Relaxed structures from a DFT study of Si(OMe)4 adsorbed on hydroxylated α-Al2O3(0001), with 15.3 bridging OH per nm²

They can include metastable forms and reference structures, such as a clean host or a free molecule. Learned potentials proposed many of the starting structures, and made any amorphous part.

The free adsorbate (C4H12O4Si), relaxed in r2SCAN+rVV10:
21
C4H12O4Si
Si 0 0 0
C -1.307 -1.848 1.427
O -0.467 -0.701 1.388
H -1.432 -2.136 2.47
H -2.285 -1.627 0.994
H -0.859 -2.683 0.881
C -1.293 0.687 -2.239
O -1.335 0.228 -0.894
H -2.318 0.785 -2.593
H -0.801 1.662 -2.308
H -0.759 -0.022 -2.875
C 2.358 -1.17 -0.48
O 1.024 -0.895 -0.886
H 2.813 -1.811 -1.234
H 2.378 -1.688 0.483
H 2.937 -0.247 -0.397
C 0.241 2.33 1.293
O 0.779 1.369 0.394
H -0.722 2.706 0.936
H 0.106 1.9 2.287
H 0.942 3.162 1.354

A slab (Al49C4H33O88Si), relaxed in r2SCAN+rVV10 with the first 35 atoms held:
175
Lattice="12.5758 0 0 -6.2879 10.891 0 0 0 28" pbc="T T F"
Al 0.001 0 5
Al 8.085 1.556 5
Al 3.594 3.112 5
Al -0.897 4.668 5
Al 7.187 6.224 5
Al 2.696 7.78 5
Al -1.796 9.335 5
O 11.002 0.59 5.137
O 1.299 1.069 5.137
O 3.871 1.453 5.137
O 6.511 2.146 5.137
O 9.383 2.625 5.137
O -0.621 3.009 5.137
O 2.019 3.702 5.137
O 4.892 4.181 5.137
O 7.464 4.565 5.137
O -2.472 5.258 5.137
O 0.401 5.737 5.137
O 2.972 6.121 5.137
O 5.612 6.814 5.137
O -4.091 7.293 5.137
O -1.519 7.677 5.137
O 1.121 8.369 5.137
O 3.994 8.848 5.137
O 6.565 9.233 5.137
O -3.37 9.925 5.137
O -0.498 10.404 5.137
O 2.074 10.789 5.137
Al 5.391 1.038 6.002
Al 0.899 2.594 6.002
Al 8.984 4.149 6.002
Al 4.492 5.705 6.002
Al 0.001 7.261 6.002
Al -4.49 8.817 6.002
Al 3.594 10.373 6.002
Al 2.695 0.52 6.28
Al 10.781 2.075 6.281
Al 6.287 3.632 6.282
Al 1.799 5.186 6.281
Al -2.694 6.742 6.28
Al 5.39 8.299 6.282
Al 0.899 9.854 6.28
O 4.276 0.065 7.276
O 6.788 0.559 7.28
O 9.595 0.932 7.282
O -0.216 1.62 7.28
O 2.3 2.114 7.279
O 5.106 2.489 7.28
O 7.868 3.178 7.281
O 10.383 3.67 7.277
O 0.617 4.043 7.278
O 3.377 4.735 7.28
O 5.891 5.229 7.278
O 8.701 5.6 7.279
O -1.112 6.286 7.28
O 1.399 6.784 7.279
O 4.208 7.16 7.28
O 6.971 7.844 7.281
O -3.092 8.335 7.274
O -0.283 8.712 7.277
O 2.476 9.403 7.284
O 4.99 9.895 7.28
O -4.776 10.267 7.277
Al 8.083 1.558 8.148
Al -0.893 4.663 8.15
Al -1.798 9.333 8.14
Al 3.596 3.114 8.16
Al 7.188 6.222 8.155
Al 2.697 7.779 8.154
Al -6.287 10.889 8.153
Al 5.387 1.04 8.608
Al 0.905 2.591 8.612
Al 8.982 4.152 8.609
Al 4.489 5.71 8.614
Al 0 7.255 8.61
Al -4.498 8.814 8.609
Al 3.587 10.377 8.614
O 8.35 0.128 9.476
O 11.184 0.478 9.474
O 1.111 0.959 9.463
O 3.875 1.663 9.467
O 6.692 2.043 9.473
O 9.204 2.52 9.461
O -0.615 3.228 9.464
O 2.211 3.581 9.469
O 4.703 4.079 9.46
O 7.466 4.796 9.46
O -2.282 5.138 9.468
O 0.222 5.627 9.466
O 2.972 6.352 9.465
O 5.796 6.709 9.469
O 8.3 7.187 9.468
O -1.523 7.887 9.455
O 1.297 8.26 9.471
O 3.8 8.751 9.471
O 6.561 9.455 9.464
O -3.189 9.807 9.454
O -0.692 10.297 9.464
Al 2.696 0.51 10.384
Al 10.788 2.071 10.385
Al 6.288 3.663 10.391
Al 1.816 5.177 10.386
Al -2.692 6.721 10.39
Al 5.385 8.301 10.389
Al 0.882 9.855 10.384
Al -0.012 0.018 10.728
Al 8.076 1.595 10.71
Al 3.598 3.108 10.742
Al -0.906 4.682 10.72
Al 7.17 6.255 10.733
Al 2.662 7.813 10.728
Al -1.837 9.313 10.697
O 6.869 0.51 11.607
O 9.597 1.097 11.574
O -0.413 1.544 11.633
O 2.466 1.98 11.597
H 0.342 2.16 11.63
O 5.146 2.77 11.627
O 7.68 3.112 11.617
O -2.033 3.549 11.61
H 8.425 3.737 11.645
O 0.632 4.205 11.573
O 3.18 4.646 11.619
O 6.023 5.144 11.583
H 3.947 5.243 11.65
O 8.708 5.752 11.569
O -1.313 6.196 11.63
O 1.552 6.665 11.616
O 4.204 7.346 11.576
O 6.77 7.781 11.633
O -2.95 8.19 11.591
H 7.513 8.409 11.625
O -0.29 8.897 11.565
O 2.244 9.349 11.625
O 5.144 9.786 11.617
O -4.764 10.431 11.571
O -2.247 10.806 11.637
H 4.878 0.384 11.716
H -0.562 6.812 11.657
H 2.995 9.966 11.653
H 5.56 1.916 11.786
H -1.624 3.26 12.429
H 6.277 4.774 12.43
H 1.967 6.378 12.433
H -2.539 7.993 12.436
H 5.554 9.493 12.433
H 7.171 0.216 12.47
H 9.752 1.38 12.475
H 2.771 1.676 12.459
H 0.796 4.494 12.47
H 8.883 6.027 12.468
H 4.369 7.613 12.48
H -0.171 9.109 12.492
H -4.541 10.7 12.468
H -4.286 8.406 13.94
H 6.536 2.015 14.045
O 2.564 0.588 14.126
H 0.768 1.548 14.098
H 4.844 2.451 14.243
O 5.29 0.408 14.328
O -2.395 9.135 14.414
C 5.627 1.775 14.596
C -3.522 8.31 14.716
C 1.562 1.34 14.817
H -3.176 7.275 14.75
Si -2.439 10.716 14.789
H 1.978 2.28 15.184
H 1.165 0.774 15.661
H 5.792 1.924 15.668
H -3.955 8.563 15.689
O 3.62 0.034 16.397
H -0.729 10.683 17.126
H -1.798 9.28 17.329
C -1.757 10.374 17.338
H -2.037 10.73 18.329

A slab (Al49C4H33O88Si), relaxed in r2SCAN+rVV10 with the first 35 atoms held:
175
Lattice="12.5758 0 0 -6.2879 10.891 0 0 0 28" pbc="T T F"
Al 0.001 0 5
Al 8.085 1.556 5
Al 3.594 3.112 5
Al -0.897 4.668 5
Al 7.187 6.224 5
Al 2.696 7.78 5
Al -1.796 9.335 5
O 11.002 0.59 5.137
O 1.299 1.069 5.137
O 3.871 1.453 5.137
O 6.511 2.146 5.137
O 9.383 2.625 5.137
O -0.621 3.009 5.137
O 2.019 3.702 5.137
O 4.892 4.181 5.137
O 7.464 4.565 5.137
O -2.472 5.258 5.137
O 0.401 5.737 5.137
O 2.972 6.121 5.137
O 5.612 6.814 5.137
O -4.091 7.293 5.137
O -1.519 7.677 5.137
O 1.121 8.369 5.137
O 3.994 8.848 5.137
O 6.565 9.233 5.137
O -3.37 9.925 5.137
O -0.498 10.404 5.137
O 2.074 10.789 5.137
Al 5.391 1.038 6.002
Al 0.899 2.594 6.002
Al 8.984 4.149 6.002
Al 4.492 5.705 6.002
Al 0.001 7.261 6.002
Al -4.49 8.817 6.002
Al 3.594 10.373 6.002
Al 2.696 0.52 6.281
Al 10.78 2.075 6.281
Al 6.288 3.631 6.281
Al 1.798 5.187 6.281
Al -2.695 6.742 6.281
Al 5.391 8.298 6.282
Al 0.899 9.854 6.28
O 4.275 0.064 7.279
O 6.789 0.558 7.277
O 9.597 0.933 7.279
O -0.217 1.622 7.28
O 2.295 2.116 7.276
O 5.107 2.489 7.277
O 7.869 3.178 7.28
O 10.382 3.671 7.278
O 0.614 4.046 7.278
O 3.376 4.733 7.28
O 5.89 5.227 7.279
O 8.699 5.601 7.28
O -1.115 6.289 7.281
O 1.399 6.783 7.279
O 4.208 7.156 7.279
O 6.97 7.845 7.282
O -3.092 8.338 7.279
O -0.283 8.712 7.279
O 2.479 9.4 7.281
O 4.993 9.894 7.279
O -4.775 10.267 7.279
Al 8.084 1.554 8.149
Al -0.897 4.667 8.149
Al -1.795 9.335 8.149
Al 0.002 0 8.15
Al 3.594 3.11 8.153
Al 7.186 6.221 8.154
Al 2.698 7.778 8.151
Al 5.386 1.041 8.612
Al 0.898 2.594 8.611
Al 8.977 4.15 8.611
Al 4.489 5.703 8.613
Al -0.001 7.263 8.61
Al -4.495 8.817 8.612
Al 3.591 10.374 8.611
O 3.861 1.673 9.45
O 8.361 0.121 9.465
O 11.185 0.478 9.469
O 1.109 0.962 9.462
O 6.7 2.034 9.463
O 9.2 2.521 9.466
O -0.62 3.234 9.466
O 2.2 3.592 9.468
O 4.701 4.073 9.465
O 7.46 4.787 9.467
O -2.289 5.145 9.468
O 0.214 5.634 9.467
O 2.97 6.346 9.465
O 5.795 6.702 9.47
O 8.297 7.187 9.467
O -1.52 7.9 9.463
O 1.302 8.259 9.472
O 3.806 8.745 9.467
O 6.565 9.455 9.469
O -3.191 9.81 9.473
O -0.684 10.3 9.464
Al 2.694 0.521 10.388
Al 10.783 2.074 10.384
Al 6.281 3.627 10.397
Al 1.8 5.184 10.385
Al -2.696 6.741 10.38
Al 5.39 8.296 10.389
Al 0.898 9.856 10.389
Al 12.555 0.018 10.72
Al 8.066 1.578 10.717
Al 3.574 3.122 10.728
Al -0.921 4.689 10.718
Al 7.163 6.24 10.728
Al 2.671 7.803 10.723
Al -1.818 9.355 10.716
O 5.117 2.659 11.541
O 6.939 0.452 11.613
H 4.822 0.605 11.633
O 9.607 1.099 11.567
O -0.418 1.544 11.63
O 2.44 1.995 11.589
H 0.341 2.153 11.64
O 7.67 3.102 11.624
O -2.041 3.554 11.614
H 8.416 3.726 11.637
O 0.616 4.22 11.582
O 3.169 4.652 11.63
O 6.025 5.116 11.599
H 3.936 5.251 11.647
O 8.708 5.764 11.568
O -1.319 6.211 11.63
O 1.551 6.667 11.615
H -0.565 6.825 11.647
O 4.211 7.328 11.572
O 6.764 7.764 11.634
O -2.936 8.216 11.613
O -0.281 8.888 11.58
O 2.271 9.325 11.63
O 5.143 9.779 11.614
H 3.025 9.939 11.648
O -4.774 10.445 11.594
O -2.216 10.878 11.619
H 7.515 8.38 11.662
H 7.333 0.154 12.436
H -1.622 3.259 12.426
H 1.971 6.383 12.431
H -2.5 7.895 12.407
H 5.554 9.491 12.432
H 9.784 1.355 12.472
H 2.77 1.729 12.457
H 5.313 2.657 12.484
H 0.746 4.559 12.467
H 6.334 4.816 12.456
H 8.869 6.028 12.473
H 4.376 7.6 12.474
H -0.141 9.188 12.479
H -4.652 10.809 12.472
H -2.961 9.757 13.612
H 2.677 3.67 13.845
H 7.537 2.454 13.866
O 5.57 2.171 14.315
O 2.961 1.683 14.381
H 1.235 2.78 14.386
C 2.298 2.943 14.568
C -2.634 9.651 14.647
C 6.948 2.035 14.681
H 7.209 0.981 14.818
H -2.179 8.669 14.789
O -1.642 10.629 14.952
Si 4.399 1.333 15.065
H -3.493 9.736 15.32
H 7.141 2.573 15.612
H 2.446 3.308 15.587
O 4.441 1.808 16.624
H 2.631 1.172 17.439
C 3.709 1.117 17.626
H 4.006 0.066 17.674
H 3.92 1.589 18.585

A slab (Al49C4H33O88Si), relaxed in r2SCAN+rVV10 with the first 35 atoms held:
175
Lattice="12.5758 0 0 -6.2879 10.891 0 0 0 28" pbc="T T F"
Al 0.001 0 5
Al 8.085 1.556 5
Al 3.594 3.112 5
Al -0.897 4.668 5
Al 7.187 6.224 5
Al 2.696 7.78 5
Al -1.796 9.335 5
O 11.002 0.59 5.137
O 1.299 1.069 5.137
O 3.871 1.453 5.137
O 6.511 2.146 5.137
O 9.383 2.625 5.137
O -0.621 3.009 5.137
O 2.019 3.702 5.137
O 4.892 4.181 5.137
O 7.464 4.565 5.137
O -2.472 5.258 5.137
O 0.401 5.737 5.137
O 2.972 6.121 5.137
O 5.612 6.814 5.137
O -4.091 7.293 5.137
O -1.519 7.677 5.137
O 1.121 8.369 5.137
O 3.994 8.848 5.137
O 6.565 9.233 5.137
O -3.37 9.925 5.137
O -0.498 10.404 5.137
O 2.074 10.789 5.137
Al 5.391 1.038 6.002
Al 0.899 2.594 6.002
Al 8.984 4.149 6.002
Al 4.492 5.705 6.002
Al 0.001 7.261 6.002
Al -4.49 8.817 6.002
Al 3.594 10.373 6.002
Al 2.696 0.519 6.28
Al 10.78 2.075 6.28
Al 6.289 3.632 6.281
Al 1.797 5.187 6.281
Al -2.695 6.742 6.28
Al 5.391 8.298 6.282
Al 0.899 9.854 6.281
O 4.276 0.066 7.281
O 6.789 0.559 7.279
O 9.598 0.931 7.278
O -0.216 1.621 7.28
O 2.298 2.116 7.279
O 5.106 2.489 7.28
O 7.867 3.177 7.279
O 10.382 3.669 7.274
O 0.616 4.045 7.278
O 3.376 4.733 7.283
O 5.889 5.227 7.279
O 8.697 5.601 7.276
O -1.112 6.291 7.277
O 1.4 6.784 7.28
O 4.208 7.156 7.281
O 6.969 7.845 7.281
O -3.092 8.339 7.278
O -0.282 8.713 7.28
O 2.478 9.4 7.283
O 4.992 9.894 7.279
O -4.775 10.268 7.278
Al 8.087 1.555 8.15
Al -0.898 4.667 8.146
Al -1.794 9.335 8.15
Al 0.001 -0.001 8.15
Al 3.594 3.111 8.152
Al 7.187 6.221 8.154
Al 2.697 7.777 8.154
Al 5.387 1.039 8.611
Al 0.895 2.595 8.611
Al 8.981 4.15 8.609
Al 4.489 5.707 8.614
Al -0.001 7.26 8.611
Al -4.494 8.817 8.611
Al 3.591 10.373 8.612
O -2.283 5.15 9.445
O 8.361 0.119 9.467
O 11.183 0.478 9.47
O 1.113 0.964 9.464
O 3.869 1.678 9.465
O 6.693 2.032 9.47
O 9.193 2.517 9.459
O -0.621 3.232 9.459
O 2.199 3.589 9.476
O 4.704 4.077 9.468
O 7.46 4.787 9.46
O 0.217 5.633 9.464
O 2.97 6.344 9.469
O 5.797 6.699 9.474
O 8.296 7.187 9.463
O -1.518 7.903 9.462
O 1.302 8.255 9.478
O 3.807 8.743 9.469
O 6.565 9.457 9.464
O -3.186 9.815 9.466
O -0.684 10.303 9.467
Al 2.696 0.519 10.384
Al 10.778 2.078 10.391
Al 6.291 3.631 10.382
Al 1.791 5.183 10.395
Al -2.695 6.739 10.376
Al 5.395 8.296 10.386
Al 0.9 9.853 10.387
Al 12.554 0.024 10.72
Al 8.064 1.574 10.72
Al 3.571 3.133 10.723
Al -0.925 4.682 10.712
Al 7.175 6.244 10.734
Al 2.676 7.798 10.727
Al -1.822 9.353 10.719
O 8.723 5.771 11.546
O 6.945 0.442 11.622
H 4.822 0.603 11.647
O 9.601 1.105 11.582
O -0.424 1.544 11.618
O 2.452 1.998 11.616
O 5.116 2.657 11.571
O 7.672 3.102 11.625
O 10.51 3.56 11.572
H 8.437 3.706 11.602
O 0.607 4.229 11.591
O 3.177 4.655 11.631
O 6.049 5.108 11.618
H 3.932 5.268 11.643
O -1.326 6.211 11.609
O 1.564 6.663 11.632
H -0.577 6.828 11.632
O 4.219 7.324 11.572
O 6.766 7.767 11.632
O -2.954 8.226 11.595
O -0.282 8.889 11.583
O 2.274 9.321 11.633
O 5.148 9.779 11.616
O -4.768 10.438 11.568
O -2.217 10.876 11.63
H 0.313 2.176 11.657
H 7.53 8.37 11.651
H 3.028 9.936 11.655
H 7.382 0.151 12.426
H 2.866 1.705 12.431
H 6.467 4.811 12.43
H 2.006 6.329 12.418
H -2.608 7.913 12.434
H 5.568 9.476 12.424
H 9.764 1.418 12.473
H 5.269 2.941 12.471
H -1.759 3.329 12.459
H 0.675 4.576 12.484
H 9.025 5.843 12.455
H 4.382 7.597 12.474
H -0.165 9.257 12.459
H -4.594 10.707 12.47
H 0.33 7.352 13.643
H 8.115 3.999 14.035
H -0.443 1.414 14.142
O -1.393 3.212 14.306
H 0.646 2.788 14.372
O -2.944 5.379 14.363
H -1.267 7.463 14.405
O -0.306 5.613 14.516
H 7.609 5.635 14.537
C -0.264 7.038 14.5
C -0.308 2.351 14.678
C 8.344 4.844 14.692
Si -1.576 4.7 14.932
H 0.195 7.403 15.422
H 8.308 4.518 15.734
H -0.313 2.186 15.757
O -1.686 4.492 16.548
H -2.397 6.355 17.166
C -1.661 5.592 17.445
H -0.669 6.051 17.472
H -1.903 5.223 18.442

A slab (Al49C4H33O88Si), relaxed in r2SCAN+rVV10 with the first 35 atoms held:
175
Lattice="12.5758 0 0 -6.2879 10.891 0 0 0 28" pbc="T T F"
Al 0.001 0 5
Al 8.085 1.556 5
Al 3.594 3.112 5
Al -0.897 4.668 5
Al 7.187 6.224 5
Al 2.696 7.78 5
Al -1.796 9.335 5
O 11.002 0.59 5.137
O 1.299 1.069 5.137
O 3.871 1.453 5.137
O 6.511 2.146 5.137
O 9.383 2.625 5.137
O -0.621 3.009 5.137
O 2.019 3.702 5.137
O 4.892 4.181 5.137
O 7.464 4.565 5.137
O -2.472 5.258 5.137
O 0.401 5.737 5.137
O 2.972 6.121 5.137
O 5.612 6.814 5.137
O -4.091 7.293 5.137
O -1.519 7.677 5.137
O 1.121 8.369 5.137
O 3.994 8.848 5.137
O 6.565 9.233 5.137
O -3.37 9.925 5.137
O -0.498 10.404 5.137
O 2.074 10.789 5.137
Al 5.391 1.038 6.002
Al 0.899 2.594 6.002
Al 8.984 4.149 6.002
Al 4.492 5.705 6.002
Al 0.001 7.261 6.002
Al -4.49 8.817 6.002
Al 3.594 10.373 6.002
Al 2.696 0.519 6.281
Al 10.78 2.075 6.28
Al 6.289 3.631 6.282
Al 1.797 5.187 6.281
Al -2.694 6.743 6.28
Al 5.391 8.299 6.282
Al 0.898 9.854 6.281
O 4.275 0.066 7.281
O 6.789 0.559 7.279
O 9.597 0.932 7.281
O -0.216 1.621 7.281
O 2.297 2.116 7.28
O 5.107 2.489 7.28
O 7.868 3.176 7.281
O 10.382 3.669 7.275
O 0.616 4.044 7.277
O 3.376 4.733 7.282
O 5.89 5.227 7.28
O 8.698 5.6 7.278
O -1.114 6.288 7.275
O 1.4 6.783 7.277
O 4.208 7.157 7.281
O 6.968 7.845 7.281
O -3.095 8.339 7.275
O -0.282 8.713 7.277
O 2.479 9.401 7.282
O 4.992 9.895 7.28
O -4.776 10.269 7.279
Al -0.897 4.668 8.144
Al 8.085 1.553 8.153
Al 3.596 3.111 8.152
Al 7.187 6.222 8.154
Al 2.695 7.778 8.151
Al -1.795 9.332 8.152
Al -6.286 10.89 8.151
Al 5.387 1.035 8.614
Al 0.897 2.595 8.61
Al 8.979 4.149 8.609
Al 4.49 5.707 8.613
Al -0.002 7.265 8.61
Al -4.493 8.818 8.61
Al 3.588 10.373 8.613
O -1.529 7.899 9.444
O 8.359 0.118 9.47
O 11.185 0.478 9.472
O 1.111 0.966 9.468
O 3.869 1.679 9.465
O 6.694 2.033 9.47
O 9.195 2.519 9.466
O -0.62 3.231 9.462
O 2.198 3.591 9.476
O 4.705 4.078 9.469
O 7.462 4.786 9.466
O -2.287 5.143 9.455
O 0.217 5.633 9.458
O 2.972 6.344 9.466
O 5.798 6.699 9.475
O 8.294 7.185 9.461
O 1.308 8.257 9.47
O 3.81 8.745 9.47
O 6.565 9.457 9.466
O -3.19 9.816 9.465
O -0.687 10.297 9.468
Al 2.698 0.518 10.385
Al 10.779 2.076 10.38
Al 6.289 3.629 10.387
Al 1.792 5.185 10.392
Al -2.695 6.742 10.374
Al 5.396 8.296 10.385
Al 0.892 9.851 10.401
Al 12.554 0.024 10.723
Al 8.062 1.573 10.726
Al 3.569 3.135 10.725
Al -0.921 4.689 10.708
Al 7.178 6.241 10.732
Al 2.678 7.8 10.718
Al -1.826 9.349 10.725
O -0.281 8.879 11.542
O 6.93 0.447 11.605
O 9.606 1.099 11.571
O -0.42 1.548 11.635
O 2.446 2 11.613
O 5.111 2.661 11.572
O 7.666 3.097 11.632
O -2.043 3.555 11.605
H 8.416 3.717 11.644
O 0.607 4.236 11.593
O 3.174 4.659 11.631
O 6.051 5.111 11.621
H 3.931 5.269 11.643
O 8.721 5.765 11.565
O -1.314 6.219 11.595
O 1.558 6.67 11.62
H -0.563 6.837 11.604
O 4.22 7.324 11.572
O 6.774 7.769 11.635
O -2.953 8.219 11.589
H 7.535 8.376 11.633
O 2.278 9.319 11.638
O 5.148 9.777 11.618
O -4.771 10.438 11.573
O -2.225 10.875 11.629
H 4.826 0.586 11.651
H 0.335 2.161 11.653
H 3.025 9.941 11.655
H 2.857 1.711 12.431
H -1.602 3.25 12.4
H 6.468 4.811 12.432
H 1.982 6.337 12.415
H -2.619 7.896 12.432
H 5.574 9.481 12.426
H 7.268 0.147 12.451
H 9.765 1.383 12.471
H 5.272 2.936 12.473
H 0.661 4.607 12.478
H 8.976 5.985 12.465
H 4.386 7.6 12.472
H -0.172 8.89 12.494
H -4.601 10.723 12.471
H 1.643 8.373 13.754
H 7.982 7.623 14.063
O -2.714 6.83 14.156
H -0.502 3.175 14.324
O -0.257 7.823 14.301
H -2.133 3.887 14.436
O -0.532 5.218 14.398
C 1.142 7.89 14.595
H 1.565 6.89 14.736
C -3.742 7.639 14.745
C -1.098 3.968 14.781
Si -1.236 6.629 14.803
H -3.399 8.671 14.859
H 1.3 8.476 15.504
H -4.027 7.242 15.72
H -1.078 3.844 15.868
O -1.493 6.659 16.418
H 0.288 5.755 17.032
C -0.46 6.48 17.372
H 0.042 7.428 17.582
H -0.906 6.111 18.297

A slab (Al49C4H33O88Si), relaxed in r2SCAN+rVV10 with the first 35 atoms held:
175
Lattice="12.5758 0 0 -6.2879 10.891 0 0 0 28" pbc="T T F"
Al 0.001 0 5
Al 8.085 1.556 5
Al 3.594 3.112 5
Al -0.897 4.668 5
Al 7.187 6.224 5
Al 2.696 7.78 5
Al -1.796 9.335 5
O 11.002 0.59 5.137
O 1.299 1.069 5.137
O 3.871 1.453 5.137
O 6.511 2.146 5.137
O 9.383 2.625 5.137
O -0.621 3.009 5.137
O 2.019 3.702 5.137
O 4.892 4.181 5.137
O 7.464 4.565 5.137
O -2.472 5.258 5.137
O 0.401 5.737 5.137
O 2.972 6.121 5.137
O 5.612 6.814 5.137
O -4.091 7.293 5.137
O -1.519 7.677 5.137
O 1.121 8.369 5.137
O 3.994 8.848 5.137
O 6.565 9.233 5.137
O -3.37 9.925 5.137
O -0.498 10.404 5.137
O 2.074 10.789 5.137
Al 5.391 1.038 6.002
Al 0.899 2.594 6.002
Al 8.984 4.149 6.002
Al 4.492 5.705 6.002
Al 0.001 7.261 6.002
Al -4.49 8.817 6.002
Al 3.594 10.373 6.002
Al 2.695 0.519 6.28
Al 10.78 2.075 6.281
Al 6.289 3.631 6.281
Al 1.798 5.187 6.281
Al -2.694 6.742 6.28
Al 5.391 8.299 6.282
Al 0.899 9.854 6.28
O 4.277 0.065 7.275
O 6.79 0.56 7.277
O 9.598 0.933 7.281
O -0.218 1.622 7.282
O 2.295 2.117 7.275
O 5.108 2.49 7.277
O 7.87 3.178 7.282
O 10.382 3.671 7.28
O 0.614 4.046 7.279
O 3.377 4.733 7.281
O 5.891 5.226 7.28
O 8.699 5.6 7.281
O -1.114 6.288 7.281
O 1.399 6.783 7.281
O 4.209 7.157 7.28
O 6.97 7.844 7.281
O -3.092 8.336 7.275
O -0.282 8.711 7.278
O 2.478 9.401 7.282
O 4.992 9.895 7.28
O -4.776 10.268 7.278
Al -1.795 9.335 8.144
Al 8.085 1.554 8.151
Al 3.595 3.109 8.152
Al -0.897 4.667 8.151
Al 7.187 6.221 8.153
Al 2.698 7.778 8.152
Al -6.287 10.89 8.154
Al 5.388 1.042 8.61
Al 0.896 2.595 8.61
Al 8.979 4.15 8.613
Al 4.489 5.703 8.614
Al -0.001 7.263 8.611
Al -4.495 8.816 8.609
Al 3.592 10.375 8.614
O 3.86 1.675 9.442
O 8.362 0.121 9.467
O 11.188 0.476 9.476
O 1.108 0.962 9.462
O 6.7 2.034 9.469
O 9.201 2.522 9.47
O -0.62 3.234 9.467
O 2.199 3.592 9.467
O 4.702 4.074 9.468
O 7.462 4.786 9.471
O -2.289 5.146 9.473
O 0.213 5.634 9.468
O 2.971 6.347 9.465
O 5.796 6.701 9.47
O 8.298 7.187 9.467
O -1.519 7.898 9.462
O 1.3 8.258 9.476
O 3.807 8.746 9.469
O 6.564 9.454 9.465
O -3.184 9.81 9.454
O -0.68 10.3 9.457
Al 2.696 0.519 10.371
Al 10.787 2.073 10.385
Al 6.283 3.628 10.401
Al 1.8 5.186 10.385
Al -2.695 6.743 10.382
Al 5.392 8.297 10.387
Al 0.894 9.853 10.392
Al -0.007 0.018 10.733
Al 8.068 1.577 10.718
Al 3.565 3.126 10.726
Al -0.92 4.692 10.723
Al 7.164 6.241 10.727
Al 2.671 7.803 10.724
Al -1.819 9.355 10.707
O 5.111 2.659 11.536
O 6.947 0.448 11.62
H 4.834 0.61 11.591
O 9.61 1.101 11.573
O -0.411 1.545 11.637
O 2.439 1.995 11.592
H 0.35 2.153 11.636
O 7.668 3.095 11.639
O -2.037 3.554 11.619
O 0.619 4.216 11.575
O 3.165 4.653 11.629
O 6.031 5.116 11.604
O 8.709 5.768 11.573
O -1.319 6.216 11.635
O 1.549 6.668 11.614
O 4.213 7.33 11.572
O 6.768 7.766 11.632
O -2.943 8.226 11.605
H 7.519 8.384 11.642
O -0.29 8.902 11.59
O 2.276 9.327 11.631
O 5.154 9.779 11.622
H 3.032 9.938 11.643
O -4.75 10.432 11.563
O -2.208 10.889 11.591
H 8.416 3.717 11.656
H 3.93 5.253 11.651
H -0.565 6.831 11.652
H 7.37 0.114 12.415
H 2.783 1.665 12.429
H -1.609 3.257 12.426
H 6.365 4.811 12.45
H 1.964 6.379 12.43
H -2.511 7.931 12.41
H 5.574 9.477 12.432
H 9.775 1.377 12.473
H 5.233 2.612 12.485
H 0.786 4.509 12.47
H 8.868 6.051 12.472
H 4.373 7.609 12.473
H -0.24 9.261 12.479
H -4.488 10.642 12.463
H 7.065 2.176 13.805
H 0.836 1.373 14.1
O 2.71 0.567 14.15
O 5.155 1.567 14.237
H -1.388 7.781 14.319
O -1.441 9.823 14.351
C 6.536 1.659 14.608
H -3.012 8.474 14.564
H 6.973 0.666 14.748
Si 4.208 0.359 14.771
C 1.698 1.367 14.768
C -1.95 8.576 14.813
H 2.042 2.397 14.902
H 6.634 2.221 15.541
H 1.414 0.946 15.736
H -1.826 8.483 15.895
O 4.138 0.371 16.403
H 4.303 2.442 16.63
C 4.068 1.54 17.203
H 3.066 1.647 17.625
H 4.784 1.45 18.022

The free adsorbate (C4H12O4Si), relaxed in r2SCAN+rVV10:
21
C4H12O4Si
Si 0.146 -0.233 -0.392
C 0.904 -0.549 2.147
O -0.064 -0.076 1.221
H 1.887 -0.113 1.949
H 0.583 -0.262 3.148
H 0.992 -1.638 2.102
C -0.846 -2.675 -0.707
O 0.241 -1.776 -0.87
H -1.17 -2.725 0.337
H -1.696 -2.374 -1.325
H -0.512 -3.664 -1.019
C 1.81 1.796 -0.774
O 1.566 0.401 -0.859
H 1.22 2.341 -1.516
H 2.867 1.967 -0.974
H 1.575 2.188 0.222
C -1.929 1.522 -0.508
O -1.145 0.48 -1.066
H -2.91 1.499 -0.983
H -2.049 1.395 0.57
H -1.471 2.496 -0.702
